Relaxed structures from a DFT study of the bcc W(110) / 4 atomic planes of rock-salt TiN(001) / bcc W(110) junction

They can include metastable forms and reference structures, such as a clean host or a free molecule. Learned potentials proposed many of the starting structures, and made any amorphous part.

The stack (N48Ti48W144), relaxed in r2SCAN under constraints:
240
Lattice="8.3103 0 0 3.8502 12.8571 0 0 0 42" pbc="T T F"
W 6.777 0.429 6.5
W 3.709 1.286 6.5
W 0.642 2.143 6.5
W 5.885 3 6.5
W 2.817 3.857 6.5
W 8.06 4.714 6.5
W 4.993 5.571 6.5
W 1.925 6.429 6.5
W 7.168 7.286 6.5
W 4.101 8.143 6.5
W 9.343 9 6.5
W 6.276 9.857 6.5
W 3.209 10.714 6.5
W 8.451 11.571 6.5
W 5.384 12.428 6.5
W 0 0 8.738
W 5.243 0.857 8.738
W 2.175 1.714 8.738
W 7.418 2.571 8.738
W 4.351 3.429 8.738
W 1.283 4.286 8.738
W 6.526 5.143 8.738
W 3.459 6 8.738
W 8.702 6.857 8.738
W 5.634 7.714 8.738
W 2.567 8.571 8.738
W 7.81 9.429 8.738
W 4.742 10.286 8.738
W 9.985 11.143 8.738
W 6.918 12 8.738
W 3.71 1.286 10.943
W 6.76 0.435 10.956
W 0.659 2.136 10.956
W 5.913 3.011 10.956
W 2.853 3.868 10.975
W 8.1 4.716 10.981
W 5.019 5.579 10.997
W 1.95 6.425 10.995
W 7.174 7.295 10.993
W 4.095 8.133 10.993
W 9.318 9.004 10.995
W 6.25 9.849 10.997
W 11.479 10.713 10.981
W 8.415 11.56 10.975
W 5.356 12.418 10.956
W 5.159 0.842 13.127
W 2.26 1.729 13.127
W 8.251 0.024 13.196
W 7.477 2.549 13.196
W 4.5 3.438 13.212
W 1.356 4.228 13.219
W 6.631 5.16 13.209
W 8.739 6.856 13.241
W 10.841 8.57 13.239
W 4.637 10.27 13.209
W 9.913 11.199 13.218
W 6.768 11.99 13.213
W 3.506 5.961 13.252
W 5.634 7.715 13.264
W 7.762 9.468 13.252
W 6.349 1.122 15.375
W 1.069 1.461 15.375
W 3.152 3.631 15.401
W 7.815 3.917 15.417
W 3.459 11.522 15.417
W 8.123 11.803 15.4
W 5.348 5.557 15.48
W 10.029 5.96 15.483
W 7.44 7.483 15.486
W 3.829 7.956 15.489
W 9.559 9.475 15.478
W 5.912 9.873 15.484
N 1.611 1.293 17.424
Ti 3.711 1.291 17.381
N 5.809 1.285 17.425
N 3.604 3.436 17.446
Ti 5.715 3.428 17.391
Ti 5.552 12.011 17.397
N 7.668 12 17.437
Ti 7.865 1.28 17.543
Ti 1.525 3.499 17.523
N 7.773 3.494 17.549
Ti 7.741 5.601 17.545
Ti 3.525 9.839 17.54
Ti 9.751 11.932 17.521
Ti 3.577 5.635 17.588
N 5.632 5.564 17.582
N 9.821 5.638 17.599
Ti 5.634 7.715 17.594
N 7.693 7.682 17.611
Ti 9.794 7.72 17.604
N 3.578 7.755 17.628
Ti 7.701 9.799 17.59
N 9.764 9.799 17.601
N 5.638 9.871 17.578
N 11.809 11.943 17.559
Ti 1.636 1.277 19.518
N 3.709 1.288 19.513
Ti 5.783 1.302 19.516
Ti 3.656 3.423 19.536
Ti 7.613 12.018 19.517
N 7.866 1.29 19.609
N 1.577 3.435 19.613
N 5.724 3.431 19.576
Ti 7.794 3.457 19.573
Ti 5.663 5.559 19.628
Ti 9.847 5.595 19.632
Ti 5.597 9.879 19.607
N 5.548 12.003 19.583
N 9.692 12.003 19.606
Ti 11.788 11.967 19.599
N 3.601 5.578 19.682
N 7.756 5.576 19.671
Ti 3.573 7.735 19.682
N 5.634 7.721 19.705
Ti 7.7 7.703 19.669
N 9.795 7.714 19.717
Ti 9.749 9.838 19.65
N 3.521 9.853 19.682
N 7.667 9.864 19.668
N 1.635 1.286 21.674
Ti 3.696 1.272 21.697
N 5.785 1.293 21.662
Ti 7.879 1.304 21.71
N 3.668 3.429 21.697
Ti 5.733 3.412 21.747
N 7.824 3.431 21.708
N 7.598 12.011 21.697
Ti 9.681 12.026 21.728
N 11.763 12 21.711
Ti 1.606 3.448 21.751
Ti 3.613 5.584 21.843
N 5.692 5.572 21.766
Ti 7.786 5.55 21.805
N 9.856 5.576 21.802
N 7.714 7.717 21.77
N 5.571 9.861 21.796
Ti 7.641 9.897 21.78
N 9.738 9.861 21.772
Ti 5.522 11.985 21.772
N 3.56 7.718 21.866
Ti 5.633 7.73 21.861
Ti 9.796 7.705 21.863
Ti 3.506 9.846 21.862
Ti 1.635 1.292 23.785
N 3.691 1.252 23.751
Ti 5.785 1.287 23.775
N 7.886 1.325 23.767
N 1.637 3.443 23.797
Ti 3.692 3.372 23.791
N 5.758 3.369 23.78
Ti 7.839 3.406 23.834
N 7.807 5.513 23.83
Ti 7.714 7.727 23.836
N 7.621 9.921 23.82
N 5.481 11.993 23.801
Ti 7.594 12.025 23.839
N 9.665 12.065 23.778
Ti 11.729 12.065 23.789
Ti 5.744 5.508 23.855
N 3.665 5.571 23.933
N 3.451 9.864 23.941
Ti 9.679 9.932 23.857
Ti 9.864 5.579 23.988
Ti 3.558 7.716 23.998
N 5.658 7.714 23.955
N 9.77 7.722 23.953
Ti 5.567 9.853 23.982
W 3.441 1.051 25.89
W 8.139 1.524 25.893
W 5.55 3.047 25.896
W 1.921 3.449 25.899
W 5.207 11.991 25.895
W 9.87 12.389 25.901
W 7.764 5.09 25.962
W 4.118 5.376 25.978
W 6.2 7.545 26.004
W 9.23 7.885 26.004
W 11.307 10.061 25.979
W 7.66 10.342 25.962
W 4.739 0.437 28.141
W 1.636 1.292 28.116
W 6.841 2.151 28.139
W 3.763 3.046 28.128
W 11.668 12.396 28.127
W 8.949 3.847 28.17
W 5.913 4.779 28.16
W 2.769 5.569 28.168
W 8.102 6.458 28.184
W 7.329 8.983 28.183
W 4.351 9.874 28.167
W 9.517 10.665 28.161
W 6.483 11.594 28.171
W 5.009 7.278 28.253
W 10.42 8.165 28.252
W 6.262 0.004 30.385
W 3.175 0.874 30.387
W 8.406 1.712 30.387
W 5.319 2.583 30.385
W 2.251 3.428 30.383
W 7.48 4.292 30.399
W 4.416 5.139 30.405
W 9.667 5.997 30.424
W 6.611 6.871 30.424
W 3.56 7.721 30.437
W 8.82 8.572 30.424
W 5.764 9.446 30.424
W 11.015 10.304 30.405
W 7.951 11.151 30.399
W 4.87 12.015 30.383
W 4.703 0.436 32.642
W 1.635 1.293 32.642
W 6.878 2.15 32.642
W 3.811 3.007 32.642
W 9.054 3.864 32.642
W 5.986 4.721 32.642
W 2.919 5.579 32.642
W 8.162 6.436 32.642
W 5.094 7.293 32.642
W 10.337 8.15 32.642
W 7.27 9.007 32.642
W 4.202 9.864 32.642
W 9.445 10.721 32.642
W 6.378 11.579 32.642
W 11.621 12.436 32.642
W 6.237 0.007 34.88
W 3.169 0.864 34.88
W 8.412 1.721 34.88
W 5.345 2.579 34.88
W 2.277 3.436 34.88
W 7.52 4.293 34.88
W 4.453 5.15 34.88
W 9.695 6.007 34.88
W 6.628 6.864 34.88
W 3.561 7.721 34.88
W 8.803 8.579 34.88
W 5.736 9.436 34.88
W 10.979 10.293 34.88
W 7.911 11.15 34.88
W 4.844 12.007 34.88

The stack (N48Ti48W144), relaxed in r2SCAN under constraints:
240
Lattice="8.3103 0 0 3.8502 12.8571 0 0 0 42" pbc="T T F"
W 6.777 0.429 6.5
W 3.709 1.286 6.5
W 0.642 2.143 6.5
W 5.885 3 6.5
W 2.817 3.857 6.5
W 8.06 4.714 6.5
W 4.993 5.571 6.5
W 1.925 6.429 6.5
W 7.168 7.286 6.5
W 4.101 8.143 6.5
W 9.343 9 6.5
W 6.276 9.857 6.5
W 3.209 10.714 6.5
W 8.451 11.571 6.5
W 5.384 12.428 6.5
W 0 0 8.738
W 5.243 0.857 8.738
W 2.175 1.714 8.738
W 7.418 2.571 8.738
W 4.351 3.429 8.738
W 1.283 4.286 8.738
W 6.526 5.143 8.738
W 3.459 6 8.738
W 8.702 6.857 8.738
W 5.634 7.714 8.738
W 2.567 8.571 8.738
W 7.81 9.429 8.738
W 4.742 10.286 8.738
W 9.985 11.143 8.738
W 6.918 12 8.738
W 5.384 12.428 10.946
W 6.793 0.421 10.957
W 3.738 1.295 10.956
W 0.677 2.152 10.974
W 5.925 2.999 10.979
W 2.843 3.864 10.995
W 8.085 4.71 10.992
W 4.998 5.582 10.991
W 10.23 6.42 10.992
W 7.143 7.291 10.994
W 4.074 8.137 10.997
W 9.303 8.999 10.982
W 6.24 9.847 10.976
W 11.491 10.704 10.957
W 8.434 11.577 10.958
W 0.08 0.012 13.134
W 6.836 11.986 13.133
W 5.302 0.829 13.2
W 2.323 1.724 13.21
W 7.49 2.513 13.216
W 4.457 3.444 13.204
W 1.331 4.245 13.247
W 6.562 5.143 13.231
W 8.662 6.857 13.236
W 10.771 8.556 13.213
W 7.735 9.487 13.224
W 4.596 10.276 13.213
W 9.926 11.162 13.198
W 3.458 6.002 13.259
W 5.585 7.757 13.251
W 0.976 1.899 15.397
W 5.631 2.189 15.415
W 9.59 9.815 15.427
W 5.93 10.1 15.417
W 8.021 12.258 15.393
W 11.055 12.574 15.387
W 3.175 3.838 15.472
W 7.842 4.235 15.466
W 5.262 5.765 15.476
W 9.966 6.236 15.48
W 7.383 7.769 15.475
W 3.75 8.169 15.483
N 1.423 1.704 17.447
Ti 3.534 1.691 17.396
Ti 3.377 10.296 17.41
Ti 5.377 12.418 17.389
N 7.479 12.415 17.449
N 5.591 1.762 17.549
Ti 7.652 1.755 17.518
Ti 5.566 3.872 17.525
Ti 9.661 8.13 17.547
Ti 7.572 10.22 17.539
N 5.49 10.28 17.479
N 11.596 12.423 17.455
N 3.451 3.837 17.558
Ti 1.392 3.903 17.572
N 7.64 3.913 17.574
Ti 3.464 6.003 17.58
N 5.517 5.962 17.597
Ti 7.612 6.004 17.577
N 9.714 6.038 17.589
Ti 5.529 8.093 17.587
N 7.589 8.086 17.604
N 3.467 8.157 17.582
N 9.634 10.227 17.582
Ti 9.54 12.399 17.559
Ti 1.469 1.673 19.537
Ti 7.444 12.421 19.534
N 3.536 1.694 19.583
Ti 5.602 1.717 19.573
N 7.7 1.699 19.608
N 1.419 3.847 19.637
Ti 3.486 3.818 19.59
N 5.568 3.85 19.638
Ti 7.655 3.857 19.606
Ti 9.708 6.017 19.63
Ti 3.44 8.183 19.612
N 3.378 10.284 19.623
Ti 5.441 10.302 19.554
Ti 9.615 10.262 19.625
N 5.379 12.415 19.557
N 9.53 12.422 19.643
Ti 11.621 12.396 19.561
N 3.461 6.002 19.671
Ti 5.528 5.995 19.651
N 7.618 5.998 19.673
Ti 7.568 8.147 19.653
N 9.664 8.138 19.675
N 5.498 8.152 19.685
N 7.515 10.288 19.652
N 1.467 1.693 21.7
N 5.612 1.707 21.71
Ti 7.707 1.697 21.732
Ti 1.437 3.849 21.734
N 3.504 3.842 21.714
N 7.657 3.846 21.712
N 5.546 5.997 21.747
N 9.707 5.995 21.747
N 9.596 10.279 21.742
N 11.611 12.413 21.733
Ti 3.525 1.662 21.773
Ti 5.567 3.828 21.755
Ti 3.479 6.026 21.795
Ti 7.621 5.987 21.779
N 7.576 8.145 21.777
Ti 9.673 8.127 21.812
N 3.43 8.151 21.802
Ti 5.496 8.171 21.847
N 5.437 10.286 21.828
Ti 7.505 10.305 21.824
Ti 5.374 12.4 21.831
N 7.438 12.418 21.761
Ti 9.511 12.44 21.759
Ti 3.372 10.28 21.851
N 3.499 1.687 23.802
Ti 5.614 1.714 23.838
Ti 1.436 1.751 23.798
N 7.686 1.758 23.781
Ti 3.501 3.842 23.805
N 5.561 3.806 23.796
Ti 7.664 3.84 23.807
N 1.448 3.882 23.788
Ti 5.574 5.941 23.813
N 7.635 5.931 23.81
N 3.514 6.008 23.826
N 9.685 8.082 23.836
Ti 9.586 10.303 23.825
N 9.492 12.475 23.802
Ti 11.554 12.482 23.846
Ti 9.71 5.972 23.86
N 5.543 8.14 23.937
Ti 7.623 8.09 23.867
N 3.336 10.286 23.935
N 7.53 10.279 23.93
N 5.326 12.422 23.906
Ti 3.431 8.153 23.989
Ti 5.439 10.284 23.996
Ti 7.438 12.406 23.975
W 3.215 1.675 25.902
W 7.892 2.076 25.91
W 5.31 3.608 25.905
W 1.703 4.08 25.909
W 7.433 5.609 25.919
W 3.79 6.007 25.913
W 5.685 0.03 25.957
W 9.644 7.655 25.97
W 5.99 7.946 25.988
W 8.071 10.127 25.998
W 11.105 10.443 25.992
W 4.886 12.601 25.968
W 1.38 2.087 28.134
W 6.614 2.987 28.149
W 3.508 3.842 28.127
W 5.635 5.599 28.139
W 7.541 0.357 28.161
W 4.505 1.288 28.172
W 8.713 4.701 28.154
W 2.509 6.4 28.181
W 7.786 7.331 28.169
W 4.642 8.121 28.176
W 9.974 9.015 28.185
W 9.2 11.54 28.187
W 6.22 12.425 28.172
W 6.886 9.832 28.251
W 3.98 10.715 28.252
W 5.973 0.845 30.404
W 2.892 1.708 30.389
W 8.133 2.553 30.392
W 5.046 3.425 30.394
W 1.968 4.263 30.395
W 7.191 5.135 30.393
W 4.123 5.98 30.391
W 9.352 6.845 30.407
W 6.288 7.693 30.412
W 3.228 8.549 30.43
W 8.483 9.424 30.429
W 5.432 10.273 30.44
W 10.692 11.124 30.428
W 7.635 11.998 30.429
W 4.576 12.854 30.41
W 7.467 0.417 32.648
W 4.399 1.274 32.648
W 1.332 2.131 32.648
W 6.575 2.988 32.648
W 3.507 3.845 32.648
W 8.75 4.702 32.648
W 5.683 5.56 32.648
W 2.615 6.417 32.648
W 7.858 7.274 32.648
W 4.791 8.131 32.648
W 10.034 8.988 32.648
W 6.966 9.845 32.648
W 3.899 10.702 32.648
W 9.142 11.56 32.648
W 6.074 12.417 32.648
W 5.933 0.845 34.886
W 2.866 1.703 34.886
W 8.109 2.56 34.886
W 5.041 3.417 34.886
W 1.974 4.274 34.886
W 7.217 5.131 34.886
W 4.149 5.988 34.886
W 9.392 6.845 34.886
W 6.325 7.702 34.886
W 3.257 8.56 34.886
W 8.5 9.417 34.886
W 5.433 10.274 34.886
W 10.675 11.131 34.886
W 7.608 11.988 34.886
W 4.541 12.845 34.886

The stack (N48Ti48W145), relaxed in r2SCAN under constraints:
241
Lattice="8.3103 0 0 3.8502 12.8571 0 0 0 42" pbc="T T F"
W 3.332 0.411 6.5
W 8.575 1.269 6.5
W 5.507 2.126 6.5
W 2.44 2.983 6.5
W 7.683 3.84 6.5
W 4.615 4.697 6.5
W 9.858 5.554 6.5
W 6.791 6.411 6.5
W 3.723 7.269 6.5
W 8.966 8.126 6.5
W 5.899 8.983 6.5
W 11.141 9.84 6.5
W 8.074 10.697 6.5
W 5.007 11.554 6.5
W 10.249 12.411 6.5
W 1.798 0.84 8.738
W 7.041 1.697 8.738
W 3.973 2.554 8.738
W 9.216 3.411 8.738
W 6.149 4.269 8.738
W 3.081 5.126 8.738
W 8.324 5.983 8.738
W 5.257 6.84 8.738
W 10.5 7.697 8.738
W 7.432 8.554 8.738
W 4.365 9.411 8.738
W 9.608 10.269 8.738
W 6.54 11.126 8.738
W 11.783 11.983 8.738
W 8.716 12.84 8.738
W 5.507 2.126 10.943
W 3.304 0.401 10.956
W 8.558 1.275 10.956
W 2.456 2.976 10.956
W 7.71 3.85 10.956
W 4.651 4.708 10.975
W 9.898 5.556 10.981
W 6.817 6.419 10.997
W 3.749 7.265 10.995
W 8.972 8.135 10.993
W 5.893 8.973 10.993
W 11.116 9.844 10.995
W 8.048 10.689 10.997
W 4.966 11.552 10.981
W 10.213 12.4 10.975
W 6.957 1.682 13.127
W 4.058 2.569 13.127
W 1.739 0.863 13.195
W 9.276 3.389 13.195
W 6.299 4.278 13.214
W 3.155 5.069 13.219
W 8.429 5.999 13.208
W 10.536 7.697 13.241
W 4.329 9.411 13.241
W 6.436 11.109 13.208
W 11.71 12.039 13.219
W 8.566 12.83 13.214
W 5.305 6.8 13.25
W 7.432 8.554 13.262
W 9.56 10.307 13.25
W 8.149 1.956 15.374
W 2.865 2.297 15.374
W 4.949 4.474 15.402
W 9.608 4.753 15.418
W 5.257 12.356 15.418
W 9.916 12.634 15.402
W 7.15 6.397 15.487
W 3.511 6.796 15.481
W 9.231 8.317 15.484
W 5.634 8.791 15.484
W 11.354 10.314 15.481
W 7.714 10.711 15.487
N 3.408 2.128 17.425
Ti 5.507 2.126 17.378
N 7.606 2.124 17.425
N 5.399 4.272 17.444
Ti 7.514 4.262 17.394
Ti 7.351 12.847 17.394
N 9.466 12.837 17.444
Ti 1.352 2.126 17.542
Ti 3.317 4.336 17.521
Ti 9.54 6.438 17.544
Ti 5.325 10.671 17.544
Ti 11.548 12.774 17.521
N 9.568 4.332 17.557
N 7.428 6.402 17.584
N 3.304 6.473 17.6
Ti 5.368 6.479 17.594
N 9.488 8.518 17.624
Ti 3.277 8.555 17.6
N 5.377 8.591 17.624
Ti 7.433 8.555 17.594
N 3.251 10.636 17.6
Ti 9.497 10.63 17.594
N 7.437 10.707 17.585
N 5.297 12.777 17.557
Ti 3.434 2.107 19.525
N 5.507 2.126 19.509
Ti 7.58 2.145 19.525
Ti 5.454 4.258 19.533
Ti 9.411 12.851 19.533
N 1.352 2.126 19.603
N 3.371 4.27 19.604
N 7.516 4.273 19.584
Ti 9.582 4.307 19.593
Ti 3.322 6.436 19.645
Ti 7.463 6.394 19.616
Ti 3.232 10.673 19.645
Ti 7.402 10.715 19.616
Ti 5.283 12.802 19.593
N 7.348 12.836 19.584
N 11.494 12.839 19.604
N 5.401 6.413 19.68
N 9.543 6.418 19.682
Ti 9.487 8.535 19.694
N 3.277 8.555 19.706
Ti 5.378 8.574 19.694
N 7.432 8.555 19.717
N 5.322 10.691 19.682
N 9.464 10.696 19.68
Ti 1.352 2.126 21.701
N 3.434 2.113 21.661
Ti 5.507 2.126 21.689
N 7.581 2.139 21.661
N 1.294 4.273 21.708
Ti 3.384 4.262 21.718
N 5.462 4.266 21.695
N 5.26 12.836 21.708
N 9.403 12.843 21.695
Ti 11.481 12.847 21.718
Ti 7.529 4.293 21.775
N 3.328 6.407 21.771
Ti 5.42 6.388 21.81
N 7.483 6.422 21.829
Ti 9.55 6.397 21.845
Ti 3.277 8.555 21.825
N 5.365 8.555 21.807
N 9.5 8.554 21.807
N 3.227 10.701 21.772
Ti 5.316 10.712 21.846
N 7.382 10.687 21.83
Ti 9.445 10.721 21.81
Ti 7.336 12.816 21.775
Ti 7.432 8.555 21.869
Ti 3.435 2.108 23.746
Ti 7.579 2.144 23.746
Ti 1.394 0.04 23.792
Ti 5.543 0.049 23.792
N 7.632 0.045 23.762
N 1.352 2.126 23.753
N 5.507 2.126 23.771
Ti 1.311 4.212 23.791
N 3.383 4.207 23.762
Ti 5.471 4.202 23.792
N 7.545 4.259 23.83
N 7.32 12.85 23.83
Ti 3.338 6.349 23.886
N 9.581 6.34 23.899
N 5.403 6.351 23.861
Ti 9.569 8.549 23.889
N 3.277 8.554 23.898
Ti 5.297 8.558 23.889
N 5.284 10.768 23.899
N 9.462 10.758 23.861
Ti 11.527 10.76 23.886
Ti 7.479 6.436 24.092
Ti 7.386 10.673 24.092
N 7.433 8.554 24.36
W 3.433 0.182 25.926
W 7.615 0.264 25.873
W 1.352 2.126 25.875
W 5.507 2.126 25.909
W 3.4 3.987 25.873
W 7.581 4.07 25.926
W 5.228 5.883 25.972
W 9.845 6.052 26.009
W 3.278 8.554 25.99
W 5.019 11.057 26.009
W 9.637 11.226 25.973
W 6.117 8.559 26.285
W 8.748 8.55 26.286
W 1.791 0.764 28.177
W 7.084 1.75 28.173
W 3.931 2.502 28.173
W 9.223 3.488 28.177
W 6.072 4.309 28.179
W 8.249 6.032 28.186
W 6.616 11.077 28.186
W 8.793 12.8 28.179
W 3.058 5.182 28.261
W 11.807 11.927 28.261
W 5.176 6.888 28.37
W 10.483 7.704 28.376
W 4.382 9.405 28.376
W 9.689 10.222 28.37
W 7.432 8.555 28.503
W 3.348 0.408 30.453
W 8.583 1.277 30.456
W 5.507 2.126 30.452
W 2.432 2.975 30.456
W 7.667 3.844 30.453
W 4.6 4.674 30.489
W 9.83 5.536 30.5
W 6.78 6.383 30.529
W 8.085 10.726 30.529
W 5.035 11.574 30.5
W 10.265 12.436 30.489
W 3.703 7.258 30.562
W 8.976 8.109 30.575
W 5.889 9 30.575
W 11.162 9.851 30.562
W 1.798 0.841 32.746
W 7.041 1.698 32.746
W 3.974 2.555 32.746
W 9.217 3.412 32.746
W 6.149 4.269 32.746
W 3.082 5.127 32.746
W 8.325 5.984 32.746
W 5.257 6.841 32.746
W 10.5 7.698 32.746
W 7.433 8.555 32.746
W 4.365 9.412 32.746
W 9.608 10.269 32.746
W 6.541 11.127 32.746
W 11.784 11.984 32.746
W 8.716 12.841 32.746
W 3.332 0.412 34.985
W 8.575 1.27 34.985
W 5.508 2.127 34.985
W 2.44 2.984 34.985
W 7.683 3.841 34.985
W 4.616 4.698 34.985
W 9.858 5.555 34.985
W 6.791 6.412 34.985
W 3.724 7.269 34.985
W 8.966 8.127 34.985
W 5.899 8.984 34.985
W 11.142 9.841 34.985
W 8.074 10.698 34.985
W 5.007 11.555 34.985
W 10.25 12.412 34.985

The stack (N48Ti48W146), relaxed in r2SCAN under constraints:
242
Lattice="8.3103 0 0 3.8502 12.8571 0 0 0 42" pbc="T T F"
W 2.066 0.005 6.5
W 7.309 0.862 6.5
W 4.242 1.719 6.5
W 1.174 2.576 6.5
W 6.417 3.433 6.5
W 3.35 4.29 6.5
W 8.593 5.147 6.5
W 5.525 6.005 6.5
W 2.458 6.862 6.5
W 7.701 7.719 6.5
W 4.633 8.576 6.5
W 9.876 9.433 6.5
W 6.809 10.29 6.5
W 3.741 11.147 6.5
W 8.984 12.005 6.5
W 0.533 0.433 8.738
W 5.775 1.29 8.738
W 2.708 2.147 8.738
W 7.951 3.005 8.738
W 4.883 3.862 8.738
W 1.816 4.719 8.738
W 7.059 5.576 8.738
W 3.991 6.433 8.738
W 9.234 7.29 8.738
W 6.167 8.147 8.738
W 3.099 9.005 8.738
W 8.342 9.862 8.738
W 5.275 10.719 8.738
W 10.518 11.576 8.738
W 7.45 12.433 8.738
W 2.087 0.015 10.923
W 6.789 10.279 10.923
W 3.752 11.13 10.91
W 8.974 12.022 10.91
W 7.32 0.891 10.956
W 4.27 1.738 10.985
W 1.189 2.599 10.995
W 6.433 3.43 11.031
W 3.358 4.298 11.028
W 8.593 5.147 11.031
W 5.517 5.996 11.028
W 2.442 6.866 11.031
W 7.686 7.695 10.995
W 4.605 8.557 10.985
W 9.866 9.404 10.955
W 10.519 11.575 12.981
W 0.614 0.386 13.116
W 8.262 9.908 13.115
W 5.259 10.726 13.108
W 7.468 12.426 13.108
W 2.731 2.092 13.225
W 6.145 8.202 13.226
W 5.852 1.242 13.299
W 8.026 2.965 13.303
W 4.875 3.787 13.307
W 1.857 4.77 13.307
W 7.016 5.525 13.309
W 3.999 6.507 13.307
W 9.159 7.33 13.303
W 3.024 9.052 13.3
W 3.522 11.572 15.197
W 9.204 11.579 15.197
W 4.259 1.226 15.474
W 0.555 1.401 15.51
W 8.32 8.9 15.512
W 4.62 9.069 15.475
W 6.366 11.575 15.493
W 6.519 3.208 15.562
W 2.393 3.291 15.612
W 8.592 5.147 15.571
W 4.444 5.151 15.609
W 6.488 7.004 15.617
W 2.357 7.085 15.558
N 10.52 11.576 17.138
Ti 6.618 0.836 17.373
Ti 10.57 9.459 17.375
N 0.385 0.925 17.619
Ti 2.453 0.923 17.596
N 4.52 0.934 17.591
N 4.359 9.36 17.593
Ti 6.426 9.373 17.599
N 8.493 9.371 17.619
Ti 4.347 11.566 17.59
N 6.364 11.575 17.586
Ti 8.382 11.587 17.592
N 6.555 3.016 17.659
N 2.408 3.066 17.72
Ti 4.481 3.065 17.697
Ti 8.628 3.075 17.694
N 4.44 5.147 17.743
Ti 6.522 5.129 17.745
N 8.594 5.148 17.71
Ti 2.358 5.165 17.737
Ti 4.396 7.23 17.693
N 6.471 7.229 17.726
Ti 8.565 7.221 17.699
N 2.324 7.278 17.656
N 10.575 9.445 19.646
Ti 10.52 11.583 19.627
Ti 0.363 0.887 19.667
N 2.458 0.868 19.708
Ti 4.552 0.88 19.658
N 6.615 0.856 19.655
Ti 6.565 2.984 19.717
Ti 2.316 7.308 19.726
Ti 4.333 9.41 19.655
N 6.421 9.423 19.719
Ti 8.509 9.414 19.67
N 4.278 11.577 19.67
Ti 6.364 11.569 19.666
N 8.452 11.575 19.67
Ti 2.41 3.014 19.762
N 4.496 3.006 19.787
N 8.636 3.007 19.788
Ti 4.45 5.15 19.805
N 6.518 5.139 19.837
Ti 8.585 5.145 19.807
N 2.362 5.156 19.813
N 4.391 7.288 19.789
Ti 6.467 7.285 19.757
N 8.546 7.289 19.786
N 0.381 0.861 21.8
Ti 2.466 0.853 21.826
N 4.552 0.86 21.8
N 4.336 9.436 21.799
N 8.491 9.436 21.801
Ti 10.57 9.439 21.831
Ti 4.277 11.574 21.783
N 6.365 11.568 21.775
Ti 8.453 11.579 21.78
N 10.519 11.585 21.751
Ti 6.622 0.884 21.87
N 2.419 3 21.879
Ti 4.514 2.98 21.921
N 6.572 3.012 21.933
Ti 8.635 2.987 21.93
N 4.449 5.148 21.918
N 8.586 5.149 21.917
Ti 2.363 5.155 21.922
N 2.306 7.302 21.869
Ti 4.394 7.315 21.932
N 6.463 7.28 21.942
Ti 8.528 7.31 21.917
Ti 6.411 9.416 21.861
Ti 6.518 5.141 21.961
N 4.286 11.577 23.845
Ti 10.515 11.595 23.842
Ti 0.396 0.802 23.891
N 2.468 0.801 23.867
Ti 4.559 0.792 23.894
N 6.632 0.852 23.929
N 6.403 9.446 23.932
Ti 4.331 9.494 23.895
Ti 8.472 9.504 23.888
N 10.566 9.495 23.862
Ti 6.369 11.559 23.851
N 8.443 11.577 23.878
Ti 2.424 2.944 23.992
N 4.491 2.943 23.968
N 8.667 2.933 23.997
N 2.363 5.149 24.001
Ti 8.655 5.138 23.995
Ti 4.38 5.158 23.998
Ti 2.301 7.351 23.989
N 4.368 7.364 23.995
N 8.544 7.353 23.968
Ti 6.569 3.031 24.214
Ti 6.467 7.266 24.213
N 6.518 5.148 24.449
W 2.482 0.575 25.976
W 6.668 0.659 26.026
W 6.37 9.639 26.03
W 10.548 9.719 25.97
W 4.281 11.57 25.978
W 8.445 11.578 26.017
W 4.321 2.465 26.078
W 8.929 2.642 26.114
W 2.36 5.15 26.095
W 4.108 7.656 26.113
W 8.716 7.823 26.075
W 7.833 5.146 26.39
W 5.204 5.152 26.391
W 8.313 0.08 28.28
W 5.162 0.902 28.286
W 7.336 2.625 28.289
W 5.704 7.671 28.288
W 7.88 9.394 28.285
W 4.73 10.217 28.282
W 10.023 11.199 28.278
W 6.871 11.954 28.281
W 2.147 1.774 28.363
W 2.583 8.521 28.361
W 4.263 3.48 28.472
W 9.57 4.297 28.48
W 3.469 5.998 28.48
W 8.776 6.816 28.473
W 6.519 5.148 28.607
W 6.754 0.437 30.557
W 3.688 1.268 30.594
W 8.918 2.129 30.604
W 5.867 2.976 30.633
W 7.172 7.319 30.632
W 4.122 8.167 30.604
W 9.352 9.029 30.593
W 6.285 9.858 30.558
W 11.52 10.727 30.56
W 8.445 11.576 30.557
W 5.37 12.426 30.561
W 2.79 3.851 30.666
W 8.063 4.702 30.678
W 4.975 5.593 30.678
W 1.939 6.444 30.665
W 8.304 0.005 32.85
W 5.236 0.862 32.85
W 2.169 1.72 32.85
W 7.412 2.577 32.85
W 4.344 3.434 32.85
W 9.587 4.291 32.85
W 6.52 5.148 32.85
W 3.452 6.005 32.85
W 8.695 6.862 32.85
W 5.628 7.719 32.85
W 10.871 8.577 32.85
W 7.803 9.434 32.85
W 4.736 10.291 32.85
W 9.979 11.148 32.85
W 6.911 12.005 32.85
W 6.77 0.434 35.089
W 3.703 1.291 35.089
W 8.946 2.148 35.089
W 5.878 3.005 35.089
W 2.811 3.862 35.089
W 8.054 4.72 35.089
W 4.986 5.577 35.089
W 10.229 6.434 35.089
W 7.162 7.291 35.089
W 4.094 8.148 35.089
W 9.337 9.005 35.089
W 6.269 9.862 35.089
W 11.512 10.719 35.089
W 8.445 11.577 35.089
W 5.377 12.434 35.089
